Relaxed structures from a DFT study of these cases:
- bulk wurtzite Al0.67Sc0.33N; ordered alloy with zigzag chains of the rarer cation, stress-free
- bulk fcc Pt; stress-free
- bulk rock-salt TiN; stress-free
- a shorted capacitor of wurtzite Al0.67Sc0.33N (0001) on Pt(111) and under Ti-ended TiN(111); 8 cation planes thick, ordered alloy with zigzag chains of the rarer cation, fcc Pt and rock-salt TiN strained to fit the film, abrupt single-domain model

They can include metastable forms, forms that only their symmetry keeps from distorting, and reference structures, such as a clean host or a free molecule. Many lattices were held, and may come from another functional. Learned potentials proposed many of the starting structures, and made any amorphous part.

An electrode's bulk crystal (TiN), relaxed in r2SCAN+rVV10 with the lattice free:
{"group": "Fm-3m", "cell": {"a": 4.222}, "sites": [["N", "4b", 0, 0, 0.5], ["Ti", "4a", 0, 0, 0]]}

A periodic stack of film and electrode (16 Al, 36 N, 20 Pt, 8 Sc and 16 Ti atoms), relaxed in r2SCAN+rVV10 with its third lattice vector free:
96
Lattice="5.6364 0 0 -2.8182 4.9051 0 -0.86 0.0055 41.2347" pbc="T T T"
N 2.91 1.797 1.862
N 0.092 3.145 1.863
N 5.501 0.019 1.974
Sc 1.937 0.019 2.354
Al -0.94 1.686 2.429
Al 1.879 3.256 2.43
N -1.012 1.791 4.315
N 1.807 3.152 4.316
N 2.027 0.019 4.523
Sc -0.059 0.019 4.846
Al 2.844 1.703 4.907
Al 0.026 3.239 4.907
N 2.924 1.804 6.791
N 0.106 3.138 6.792
N -0.131 0.018 7.006
Sc 1.965 0.018 7.291
Al -0.938 1.703 7.396
Al 1.88 3.239 7.396
N -1.014 1.801 9.277
N 1.805 3.139 9.276
N 2.039 0.017 9.462
Sc -0.049 0.017 9.776
Al 2.845 1.697 9.871
Al 0.027 3.243 9.871
N 2.92 1.797 11.75
N 0.101 3.142 11.75
N -0.128 0.017 11.963
Sc 1.967 0.017 12.267
Al -0.942 1.705 12.351
Al 1.876 3.233 12.352
N -1.025 1.814 14.228
N 1.793 3.124 14.229
N 2.05 0.017 14.452
Sc -0.062 0.017 14.694
Al 2.846 1.704 14.847
Al 0.027 3.234 14.847
N 2.921 1.828 16.738
N 0.1 3.11 16.739
N -0.198 0.018 16.807
Sc 1.91 0.017 17.245
Al -0.94 1.664 17.311
Al 1.878 3.273 17.309
Ti 4.79 0.008 19.805
Ti 3.317 2.446 19.852
Ti 0.516 2.497 19.857
Ti 1.94 0.018 20.032
N 0.513 0.85 21.087
N 3.368 0.835 21.088
N -0.896 3.269 21.093
N 1.932 3.291 21.08
Ti -0.884 1.653 22.32
Ti 1.934 1.662 22.333
Ti -2.302 4.106 22.327
Ti 0.531 4.103 22.331
N 1.932 0.02 23.616
N 4.751 0.019 23.622
N 0.523 2.472 23.62
N 3.342 2.473 23.62
Ti 0.521 0.837 24.917
Ti 3.339 0.837 24.917
Ti -0.888 3.29 24.915
Ti 1.929 3.289 24.918
N -0.889 1.657 26.155
N 1.93 1.656 26.157
N -2.297 4.109 26.156
N 0.52 4.109 26.157
Ti 1.93 0.022 27.355
Ti 4.747 0.023 27.353
Ti 0.52 2.475 27.353
Ti 3.338 2.474 27.354
Pt 0.512 0.841 29.474
Pt 3.331 0.842 29.476
Pt -0.897 3.293 29.472
Pt 1.921 3.297 29.475
Pt 1.927 0.032 31.806
Pt 4.751 0.033 31.81
Pt 0.526 2.486 31.809
Pt 3.344 2.481 31.804
Pt -0.886 1.665 34.067
Pt 1.936 1.656 34.054
Pt -2.291 4.112 34.062
Pt 0.522 4.108 34.054
Pt 3.283 0.816 36.275
Pt 0.546 0.897 36.293
Pt 1.983 3.246 36.273
Pt -0.879 3.3 36.341
Pt 4.749 0.014 38.307
Pt 3.439 2.341 38.621
Pt 0.618 2.597 38.622
Pt -1.048 4.909 38.705
N -1.916 1.87 40.64
N 0.902 3.079 40.639
N 1.254 0.022 40.826
Sc 4.74 0.022 40.969
Al 1.976 1.691 41.214
Al -0.842 3.258 41.217

A periodic stack of film and electrode (16 Al, 36 N, 20 Pt, 8 Sc and 16 Ti atoms), relaxed in r2SCAN+rVV10 with its third lattice vector free:
96
Lattice="5.6364 0 0 -2.8182 4.9051 0 -0.0562 2.5971 41.0845" pbc="T T T"
N 2.943 1.834 1.718
N 0.127 3.064 1.723
N 2.663 4.901 2.032
Sc -0.854 4.902 2.242
Al 4.692 1.685 2.419
Al 1.876 3.211 2.421
N 4.609 1.794 4.271
N 1.792 3.103 4.273
N -0.765 4.901 4.385
Sc 2.778 4.901 4.773
Al 2.835 1.664 4.895
Al 0.016 3.232 4.894
N 2.904 1.768 6.762
N 0.086 3.131 6.762
N 2.684 4.902 6.912
Sc -0.877 4.902 7.341
Al 4.69 1.673 7.376
Al 1.872 3.227 7.376
N 1.796 3.126 9.25
N 4.614 1.776 9.25
N -0.795 4.903 9.464
Sc 2.748 4.903 9.835
Al 2.837 1.687 9.888
Al 0.02 3.215 9.888
N 2.919 1.789 11.757
N 0.102 3.114 11.758
N 2.674 4.904 11.956
Sc -0.86 4.904 12.3
Al 4.691 1.685 12.4
Al 1.873 3.219 12.402
N 4.616 1.785 14.27
N 1.799 3.119 14.273
N -0.777 4.904 14.41
Sc 2.776 4.907 14.804
Al 2.836 1.667 14.896
Al 0.016 3.234 14.894
N 2.9 1.762 16.773
N 0.082 3.135 16.771
N 2.668 4.908 16.916
Al 4.686 1.67 17.414
Al 1.873 3.235 17.392
Sc -0.882 4.897 17.451
Pt 1.678 2.599 19.809
Pt 4.486 2.571 19.787
Pt 3.083 5.048 19.818
Pt 0.284 5.038 19.876
Pt 0.262 1.752 22.107
Pt 3.088 1.763 22.125
Pt -1.148 4.212 22.106
Pt 1.688 4.2 22.135
Pt 0.267 3.393 24.337
Pt 3.099 3.396 24.359
Pt 1.682 5.841 24.365
Pt -1.137 5.856 24.36
Pt 1.684 2.583 26.594
Pt 4.505 2.579 26.591
Pt 0.273 5.029 26.592
Pt 3.097 5.032 26.594
Pt -1.132 4.214 28.921
Pt 1.685 4.21 28.923
Pt -2.542 6.664 28.924
Pt 0.278 6.665 28.927
Ti 1.68 2.575 31.044
Ti 4.499 2.577 31.044
Ti 0.271 5.028 31.043
Ti 3.091 5.029 31.044
N 0.272 3.395 32.239
N 3.09 3.396 32.238
N -1.137 5.849 32.237
N 1.68 5.847 32.239
Ti -1.138 4.217 33.482
Ti 1.68 4.214 33.48
Ti -2.544 6.669 33.483
Ti 0.271 6.669 33.48
N 1.679 2.581 34.771
N 4.497 2.579 34.783
N 0.27 5.034 34.779
N 3.085 5.031 34.785
Ti 0.273 3.394 36.067
Ti 3.078 3.386 36.067
Ti 1.671 5.846 36.062
Ti -1.139 5.857 36.066
N 1.693 4.21 37.32
N 4.486 4.217 37.278
N 0.256 6.657 37.315
N 3.086 6.698 37.292
Ti 4.486 2.589 38.473
Ti 0.26 5.009 38.486
Ti 3.099 5.101 38.49
Ti 1.689 2.581 38.556
N 4.477 4.376 40.134
N 1.649 5.704 40.107
N 1.911 2.589 40.742
Al 2.726 4.251 40.961
Al -0.099 5.827 40.968
Sc 2.663 7.493 40.978
